Relaxed crystal structures

U2GaAl3 (R-3m), relaxed in r2SCAN:
{"group": "R-3m", "cell": {"a": 5.572, "c": 12.84}, "sites": [["U", "6c", 0, 0, 0.3936], ["Ga", "3a", 0, 0, 0], ["Al", "9d", 0.5, 0, 0.5]]}

Hf2PdAl3 (P63/mmc), relaxed in r2SCAN:
{"group": "P6_3/mmc", "cell": {"a": 5.304, "c": 8.315}, "sites": [["Hf", "4f", "1/3", "2/3", 0.0672], ["Pd", "2a", 0, 0, 0], ["Al", "6h", 0.8304, 0.6608, 0.25]]}

Ti2NiAl3 (P63/mmc), relaxed in r2SCAN:
{"group": "P6_3/mmc", "cell": {"a": 5.121, "c": 7.831}, "sites": [["Ti", "4f", "1/3", "2/3", 0.0658], ["Ni", "2a", 0, 0, 0], ["Al", "6h", 0.8325, 0.665, 0.25]]}

U2Al3Si (R-3m), relaxed in r2SCAN:
{"group": "R-3m", "cell": {"a": 5.417, "c": 13.319}, "sites": [["U", "6c", 0, 0, 0.3768], ["Al", "9d", 0.5, 0, 0.5], ["Si", "3a", 0, 0, 0]]}

Gd2AgAl3 (Pmm2), relaxed in r2SCAN:
{"group": "Pmm2", "cell": {"a": 3.552, "b": 4.615, "c": 7.968}, "sites": [["Gd", "1a", 0, 0, 0], ["Gd", "1b", 0, 0.5, 0.4941], ["Ag", "1c", 0.5, 0, 0.6656], ["Al", "1c", 0.5, 0, 0.3327], ["Al", "1d", 0.5, 0.5, 0.1616], ["Al", "1d", 0.5, 0.5, 0.8287]]}

Ti2PdAl3 (P63/mmc), relaxed in r2SCAN:
{"group": "P6_3/mmc", "cell": {"a": 5.205, "c": 8.049}, "sites": [["Ti", "4f", "1/3", "2/3", 0.0685], ["Pd", "2a", 0, 0, 0], ["Al", "6h", 0.8295, 0.659, 0.25]]}
